Relaxed structures from a DFT study of HCl adsorbed on bare Ti(0001)

They can include metastable forms and reference structures, such as a clean host or a free molecule. Learned potentials proposed many of the starting structures, and made any amorphous part.

A slab (ClHTi64, net moment 2.4 μB), relaxed in r2SCAN+rVV10 with the first 32 atoms held:
66
Lattice="11.7103 0 0 -5.8552 10.1414 0 0 0 24" pbc="T T F"
Ti 0 1.69 5
Ti 2.928 1.69 5
Ti 5.855 1.69 5
Ti 8.783 1.69 5
Ti -1.464 4.226 5
Ti 1.464 4.226 5
Ti 4.391 4.226 5
Ti 7.319 4.226 5
Ti -2.928 6.761 5
Ti 0 6.761 5
Ti 2.928 6.761 5
Ti 5.855 6.761 5
Ti -4.391 9.296 5
Ti -1.464 9.296 5
Ti 1.464 9.296 5
Ti 4.391 9.296 5
Ti 1.464 0.845 7.313
Ti 4.391 0.845 7.313
Ti 7.319 0.845 7.313
Ti 10.246 0.845 7.313
Ti 0 3.381 7.313
Ti 2.928 3.381 7.313
Ti 5.855 3.381 7.313
Ti 8.783 3.381 7.313
Ti -1.464 5.916 7.313
Ti 1.464 5.916 7.313
Ti 4.391 5.916 7.313
Ti 7.319 5.916 7.313
Ti -2.928 8.451 7.313
Ti 0 8.451 7.313
Ti 2.928 8.451 7.313
Ti 5.855 8.451 7.313
Ti 5.876 1.691 9.748
Ti 8.768 1.692 9.748
Ti 0.025 1.692 9.771
Ti 2.909 1.69 9.773
Ti -1.455 4.207 9.774
Ti 1.466 4.238 9.786
Ti 4.388 4.208 9.774
Ti 7.322 4.221 9.756
Ti -2.922 6.769 9.775
Ti 0.016 6.758 9.77
Ti 2.919 6.758 9.769
Ti 5.857 6.771 9.776
Ti -4.389 9.305 9.817
Ti -1.47 9.272 9.762
Ti 1.467 9.308 9.78
Ti 4.404 9.272 9.762
Ti 4.417 0.855 11.902
Ti 10.223 0.856 11.902
Ti 7.32 5.886 11.934
Ti 7.319 0.855 11.977
Ti 0.027 3.365 12.003
Ti 2.9 3.364 12.003
Ti 5.854 3.378 11.96
Ti 8.785 3.379 11.961
Ti -1.454 5.908 11.958
Ti 1.466 5.925 11.983
Ti 4.383 5.908 11.957
Ti -2.922 8.448 12.046
Ti -0.005 8.448 11.966
Ti 2.933 8.448 11.966
Ti 5.849 8.448 12.049
Ti 1.462 0.887 12.078
H 1.464 2.573 13.098
Cl -4.391 9.291 13.896

A slab (ClHTi64, net moment 2.4 μB), relaxed in r2SCAN+rVV10 with the first 32 atoms held:
66
Lattice="11.7103 0 0 -5.8552 10.1414 0 0 0 24" pbc="T T F"
Ti 0 1.69 5
Ti 2.928 1.69 5
Ti 5.855 1.69 5
Ti 8.783 1.69 5
Ti -1.464 4.226 5
Ti 1.464 4.226 5
Ti 4.391 4.226 5
Ti 7.319 4.226 5
Ti -2.928 6.761 5
Ti 0 6.761 5
Ti 2.928 6.761 5
Ti 5.855 6.761 5
Ti -4.391 9.296 5
Ti -1.464 9.296 5
Ti 1.464 9.296 5
Ti 4.391 9.296 5
Ti 1.464 0.845 7.313
Ti 4.391 0.845 7.313
Ti 7.319 0.845 7.313
Ti 10.246 0.845 7.313
Ti 0 3.381 7.313
Ti 2.928 3.381 7.313
Ti 5.855 3.381 7.313
Ti 8.783 3.381 7.313
Ti -1.464 5.916 7.313
Ti 1.464 5.916 7.313
Ti 4.391 5.916 7.313
Ti 7.319 5.916 7.313
Ti -2.928 8.451 7.313
Ti 0 8.451 7.313
Ti 2.928 8.451 7.313
Ti 5.855 8.451 7.313
Ti -1.474 4.236 9.748
Ti -2.92 6.742 9.747
Ti 0.012 1.667 9.774
Ti 2.92 1.683 9.819
Ti 5.848 1.681 9.775
Ti 8.803 1.69 9.775
Ti 1.49 4.229 9.76
Ti 4.383 4.218 9.775
Ti 7.324 4.224 9.758
Ti -0.009 6.752 9.779
Ti 2.925 6.769 9.77
Ti 5.868 6.773 9.774
Ti -4.401 9.313 9.775
Ti -1.444 9.311 9.76
Ti 1.473 9.283 9.77
Ti 4.38 9.287 9.786
Ti -0.021 3.397 11.901
Ti 5.879 3.393 11.936
Ti -2.923 8.422 11.9
Ti 4.394 0.836 12.046
Ti 7.329 0.84 11.957
Ti 10.274 0.828 12.005
Ti 2.923 3.388 12.046
Ti 8.785 3.378 11.963
Ti -1.473 5.91 11.975
Ti 1.467 5.914 11.966
Ti 4.394 5.926 11.957
Ti 7.32 5.918 11.961
Ti 2.92 8.444 11.983
Ti 0.001 8.454 11.967
Ti 5.854 8.483 12.004
Ti 1.426 0.824 12.084
H 5.822 10.121 13.103
Cl 2.935 1.696 13.897

A slab (ClHTi64, net moment 2.5 μB), relaxed in r2SCAN+rVV10 with the first 32 atoms held:
66
Lattice="11.7103 0 0 -5.8552 10.1414 0 0 0 24" pbc="T T F"
Ti 0 1.69 5
Ti 2.928 1.69 5
Ti 5.855 1.69 5
Ti 8.783 1.69 5
Ti -1.464 4.226 5
Ti 1.464 4.226 5
Ti 4.391 4.226 5
Ti 7.319 4.226 5
Ti -2.928 6.761 5
Ti 0 6.761 5
Ti 2.928 6.761 5
Ti 5.855 6.761 5
Ti -4.391 9.296 5
Ti -1.464 9.296 5
Ti 1.464 9.296 5
Ti 4.391 9.296 5
Ti 1.464 0.845 7.313
Ti 4.391 0.845 7.313
Ti 7.319 0.845 7.313
Ti 10.246 0.845 7.313
Ti 0 3.381 7.313
Ti 2.928 3.381 7.313
Ti 5.855 3.381 7.313
Ti 8.783 3.381 7.313
Ti -1.464 5.916 7.313
Ti 1.464 5.916 7.313
Ti 4.391 5.916 7.313
Ti 7.319 5.916 7.313
Ti -2.928 8.451 7.313
Ti 0 8.451 7.313
Ti 2.928 8.451 7.313
Ti 5.855 8.451 7.313
Ti 8.772 1.688 9.747
Ti -2.902 6.764 9.725
Ti 0.023 1.688 9.773
Ti 2.914 1.69 9.768
Ti 5.872 1.691 9.764
Ti -1.466 4.222 9.775
Ti 1.471 4.236 9.781
Ti 4.405 4.216 9.773
Ti 7.319 4.223 9.754
Ti 0.014 6.743 9.78
Ti 2.919 6.752 9.783
Ti 5.874 6.78 9.782
Ti -4.388 9.3 9.824
Ti -1.475 9.281 9.773
Ti 1.478 9.305 9.77
Ti 4.405 9.269 9.763
Ti 4.401 0.856 11.923
Ti 10.223 0.853 11.908
Ti 7.376 5.907 11.95
Ti 7.314 0.845 11.977
Ti 0.002 3.392 11.969
Ti 2.931 3.382 11.969
Ti 5.866 3.387 11.971
Ti 8.777 3.361 11.957
Ti -1.49 5.932 11.99
Ti 1.461 5.91 11.998
Ti 4.41 5.914 11.961
Ti 0.011 8.45 11.953
Ti 2.929 8.447 11.971
Ti 1.475 0.866 12.052
Ti -2.926 8.383 12.062
Ti 5.824 8.463 12.063
H -2.927 6.702 13.069
Cl -4.395 9.323 13.89

A slab (ClHTi64, net moment 2.7 μB), relaxed in r2SCAN+rVV10 with the first 32 atoms held:
66
Lattice="11.7103 0 0 -5.8552 10.1414 0 0 0 24" pbc="T T F"
Ti 0 1.69 5
Ti 2.928 1.69 5
Ti 5.855 1.69 5
Ti 8.783 1.69 5
Ti -1.464 4.226 5
Ti 1.464 4.226 5
Ti 4.391 4.226 5
Ti 7.319 4.226 5
Ti -2.928 6.761 5
Ti 0 6.761 5
Ti 2.928 6.761 5
Ti 5.855 6.761 5
Ti -4.391 9.296 5
Ti -1.464 9.296 5
Ti 1.464 9.296 5
Ti 4.391 9.296 5
Ti 1.464 0.845 7.313
Ti 4.391 0.845 7.313
Ti 7.319 0.845 7.313
Ti 10.246 0.845 7.313
Ti 0 3.381 7.313
Ti 2.928 3.381 7.313
Ti 5.855 3.381 7.313
Ti 8.783 3.381 7.313
Ti -1.464 5.916 7.313
Ti 1.464 5.916 7.313
Ti 4.391 5.916 7.313
Ti 7.319 5.916 7.313
Ti -2.928 8.451 7.313
Ti 0 8.451 7.313
Ti 2.928 8.451 7.313
Ti 5.855 8.451 7.313
Ti 5.814 1.691 9.73
Ti 1.489 4.235 9.711
Ti 1.451 9.253 9.729
Ti -0.023 1.665 9.829
Ti 2.921 1.707 9.758
Ti 8.797 1.696 9.753
Ti -1.5 4.218 9.831
Ti 7.362 4.172 9.799
Ti 4.417 4.259 9.766
Ti 0.009 6.736 9.758
Ti -2.917 6.78 9.751
Ti 2.971 6.764 9.768
Ti 5.861 6.764 9.781
Ti -4.367 9.29 9.752
Ti -1.465 9.294 9.788
Ti 4.372 9.359 9.8
Ti 7.281 0.819 11.883
Ti 2.944 3.394 11.933
Ti 1.485 5.923 11.933
Ti 7.352 5.872 11.941
Ti 5.835 8.501 11.944
Ti 1.502 0.816 11.95
Ti 4.374 0.835 11.966
Ti 0.11 3.447 11.954
Ti 5.83 3.358 11.957
Ti 4.407 5.923 11.999
Ti -1.47 5.964 11.955
Ti -2.953 8.435 11.984
Ti -0.014 8.436 11.961
Ti 2.903 8.441 11.959
Ti 10.176 0.888 12.14
Ti 8.781 3.295 12.139
H 8.537 1.548 13.028
Cl -1.108 2.745 13.907

A slab (ClHTi64, net moment 2.8 μB), relaxed in r2SCAN+rVV10 with the first 32 atoms held:
66
Lattice="11.7103 0 0 -5.8552 10.1414 0 0 0 24" pbc="T T F"
Ti 0 1.69 5
Ti 2.928 1.69 5
Ti 5.855 1.69 5
Ti 8.783 1.69 5
Ti -1.464 4.226 5
Ti 1.464 4.226 5
Ti 4.391 4.226 5
Ti 7.319 4.226 5
Ti -2.928 6.761 5
Ti 0 6.761 5
Ti 2.928 6.761 5
Ti 5.855 6.761 5
Ti -4.391 9.296 5
Ti -1.464 9.296 5
Ti 1.464 9.296 5
Ti 4.391 9.296 5
Ti 1.464 0.845 7.313
Ti 4.391 0.845 7.313
Ti 7.319 0.845 7.313
Ti 10.246 0.845 7.313
Ti 0 3.381 7.313
Ti 2.928 3.381 7.313
Ti 5.855 3.381 7.313
Ti 8.783 3.381 7.313
Ti -1.464 5.916 7.313
Ti 1.464 5.916 7.313
Ti 4.391 5.916 7.313
Ti 7.319 5.916 7.313
Ti -2.928 8.451 7.313
Ti 0 8.451 7.313
Ti 2.928 8.451 7.313
Ti 5.855 8.451 7.313
Ti 5.859 1.718 9.719
Ti -1.439 4.229 9.749
Ti 1.448 4.226 9.748
Ti 0.002 1.696 9.792
Ti 2.934 1.667 9.753
Ti 8.785 1.665 9.752
Ti 4.404 4.234 9.797
Ti 7.311 4.234 9.798
Ti -2.948 6.747 9.769
Ti 2.955 6.748 9.77
Ti 5.857 6.744 9.812
Ti 0.003 6.777 9.765
Ti -4.383 9.305 9.752
Ti -1.443 9.293 9.779
Ti 1.451 9.293 9.778
Ti 4.393 9.306 9.752
Ti 2.885 3.361 11.917
Ti 8.828 3.361 11.914
Ti -1.464 5.92 11.949
Ti 1.466 5.918 11.946
Ti 5.857 8.488 11.935
Ti 1.476 0.837 11.971
Ti 10.235 0.837 11.974
Ti 4.44 0.872 11.976
Ti 7.274 0.872 11.975
Ti 5.853 3.307 12.036
Ti 0.001 3.384 11.982
Ti 4.364 5.922 12.044
Ti 7.348 5.925 12.043
Ti 0.003 8.433 11.993
Ti -2.928 8.46 11.951
Ti 2.932 8.462 11.951
H 5.856 1.659 13.091
Cl 5.859 5.044 13.841

A slab (ClHTi64, net moment 11.1 μB), relaxed in rev-vdW-DF2 with the first 32 atoms held:
66
Lattice="11.6682 0 0 -5.8341 10.1049 0 0 0 23.9136" pbc="T T F"
Ti 0 1.684 4.982
Ti 2.917 1.684 4.982
Ti 5.834 1.684 4.982
Ti 8.751 1.684 4.982
Ti -1.459 4.211 4.982
Ti 1.459 4.211 4.982
Ti 4.375 4.211 4.982
Ti 7.293 4.211 4.982
Ti -2.917 6.737 4.982
Ti 0 6.737 4.982
Ti 2.917 6.737 4.982
Ti 5.834 6.737 4.982
Ti -4.375 9.262 4.982
Ti -1.459 9.262 4.982
Ti 1.459 9.262 4.982
Ti 4.375 9.262 4.982
Ti 1.459 0.842 7.287
Ti 4.375 0.842 7.287
Ti 7.293 0.842 7.287
Ti 10.209 0.842 7.287
Ti 0 3.369 7.287
Ti 2.918 3.369 7.287
Ti 5.834 3.369 7.287
Ti 8.751 3.369 7.287
Ti -1.459 5.895 7.287
Ti 1.459 5.895 7.287
Ti 4.375 5.895 7.287
Ti 7.293 5.895 7.287
Ti -2.917 8.421 7.287
Ti 0 8.421 7.287
Ti 2.918 8.421 7.287
Ti 5.834 8.421 7.287
Ti 5.825 1.723 9.618
Ti -2.96 6.731 9.646
Ti 2.936 6.732 9.647
Ti -0.017 1.685 9.696
Ti 2.892 1.666 9.668
Ti 8.752 1.665 9.671
Ti -1.441 4.221 9.657
Ti 1.421 4.221 9.654
Ti 4.375 4.222 9.732
Ti 7.275 4.225 9.724
Ti 5.825 6.699 9.738
Ti -0.011 6.776 9.663
Ti 1.413 9.248 9.686
Ti -4.367 9.287 9.669
Ti -1.438 9.25 9.677
Ti 4.342 9.288 9.67
Ti 4.431 0.863 11.829
Ti 7.242 0.859 11.835
Ti 2.849 3.346 11.805
Ti 8.812 3.347 11.804
Ti -1.466 5.911 11.805
Ti 1.466 5.91 11.805
Ti -2.91 8.407 11.813
Ti 2.912 8.406 11.819
Ti 5.831 8.46 11.802
Ti 1.452 0.837 11.861
Ti 10.214 0.832 11.865
Ti 5.845 3.262 11.921
Ti 0.004 3.356 11.853
Ti 4.297 5.932 11.909
Ti 7.372 5.923 11.909
Ti -0.011 8.395 11.885
H 5.834 1.62 12.969
Cl 5.828 5.055 13.673

A slab (ClHTi64, net moment 3.7 μB), relaxed in vdW-DF2 with the first 32 atoms held:
66
Lattice="11.8977 0 0 -5.9488 10.3037 0 0 0 24.384" pbc="T T F"
Ti 0 1.717 5.08
Ti 2.975 1.717 5.08
Ti 5.949 1.717 5.08
Ti 8.924 1.717 5.08
Ti -1.487 4.294 5.08
Ti 1.487 4.294 5.08
Ti 4.461 4.294 5.08
Ti 7.436 4.294 5.08
Ti -2.975 6.869 5.08
Ti 0 6.869 5.08
Ti 2.975 6.869 5.08
Ti 5.949 6.869 5.08
Ti -4.461 9.445 5.08
Ti -1.487 9.445 5.08
Ti 1.487 9.445 5.08
Ti 4.461 9.445 5.08
Ti 1.487 0.859 7.43
Ti 4.461 0.859 7.43
Ti 7.436 0.859 7.43
Ti 10.41 0.859 7.43
Ti 0 3.435 7.43
Ti 2.975 3.435 7.43
Ti 5.949 3.435 7.43
Ti 8.924 3.435 7.43
Ti -1.487 6.011 7.43
Ti 1.487 6.011 7.43
Ti 4.461 6.011 7.43
Ti 7.436 6.011 7.43
Ti -2.975 8.586 7.43
Ti 0 8.586 7.43
Ti 2.975 8.586 7.43
Ti 5.949 8.586 7.43
Ti 5.941 1.751 9.814
Ti -1.468 4.302 9.842
Ti 1.452 4.303 9.84
Ti -3.01 6.865 9.836
Ti -0.008 6.895 9.845
Ti 2.991 6.866 9.836
Ti -0.014 1.718 9.883
Ti 2.956 1.696 9.853
Ti 8.923 1.695 9.856
Ti 4.468 4.308 9.931
Ti 7.416 4.309 9.926
Ti 5.942 6.832 9.938
Ti -1.473 9.44 9.866
Ti 1.454 9.438 9.872
Ti -4.453 9.466 9.855
Ti 4.434 9.467 9.857
Ti 2.901 3.408 12.03
Ti 8.994 3.409 12.029
Ti -1.497 6.023 12.036
Ti 1.499 6.025 12.037
Ti -2.969 8.572 12.046
Ti 5.948 8.636 12.036
Ti 1.485 0.854 12.086
Ti 4.513 0.884 12.072
Ti 7.389 0.879 12.076
Ti 10.413 0.852 12.091
Ti 0.004 3.42 12.081
Ti -0.008 8.552 12.091
Ti 2.973 8.571 12.052
Ti 5.959 3.319 12.171
Ti 4.373 6.056 12.15
Ti 7.526 6.051 12.15
H 5.951 1.645 13.208
Cl 5.944 5.165 13.978

A slab (ClHTi64, net moment 4.2 μB), relaxed in RPBE with the first 32 atoms held:
66
Lattice="11.8731 0 0 -5.9366 10.2824 0 0 0 24.3336" pbc="T T F"
Ti 0 1.714 5.069
Ti 2.969 1.714 5.069
Ti 5.936 1.714 5.069
Ti 8.905 1.714 5.069
Ti -1.484 4.285 5.069
Ti 1.484 4.285 5.069
Ti 4.452 4.285 5.069
Ti 7.421 4.285 5.069
Ti -2.969 6.855 5.069
Ti 0 6.855 5.069
Ti 2.969 6.855 5.069
Ti 5.936 6.855 5.069
Ti -4.452 9.425 5.069
Ti -1.484 9.425 5.069
Ti 1.484 9.425 5.069
Ti 4.452 9.425 5.069
Ti 1.484 0.857 7.415
Ti 4.452 0.857 7.415
Ti 7.421 0.857 7.415
Ti 10.388 0.857 7.415
Ti 0 3.428 7.415
Ti 2.969 3.428 7.415
Ti 5.936 3.428 7.415
Ti 8.905 3.428 7.415
Ti -1.484 5.998 7.415
Ti 1.484 5.998 7.415
Ti 4.452 5.998 7.415
Ti 7.421 5.998 7.415
Ti -2.969 8.569 7.415
Ti 0 8.569 7.415
Ti 2.969 8.569 7.415
Ti 5.936 8.569 7.415
Ti 2.965 1.692 9.844
Ti 5.937 1.745 9.798
Ti 8.91 1.689 9.843
Ti -1.46 4.285 9.835
Ti 1.464 4.283 9.835
Ti -2.997 6.842 9.848
Ti 2.998 6.843 9.847
Ti 0 6.878 9.849
Ti -4.439 9.442 9.841
Ti 4.441 9.443 9.84
Ti -0.001 1.715 9.877
Ti 4.463 4.299 9.899
Ti 7.409 4.3 9.898
Ti 5.937 6.824 9.912
Ti -1.465 9.418 9.866
Ti 1.466 9.419 9.866
Ti 2.919 3.407 12.022
Ti 8.957 3.407 12.018
Ti -1.489 6 12.035
Ti 1.492 5.999 12.033
Ti -2.974 8.565 12.043
Ti 2.977 8.566 12.042
Ti 5.938 8.615 12.026
Ti 1.493 0.848 12.067
Ti 10.383 0.848 12.069
Ti 4.51 0.888 12.062
Ti 7.368 0.889 12.063
Ti 5.938 3.338 12.136
Ti 0.002 3.429 12.069
Ti 4.406 6.02 12.144
Ti 7.469 6.02 12.144
Ti 0.001 8.546 12.088
H 5.938 1.671 13.192
Cl 5.936 5.13 13.958
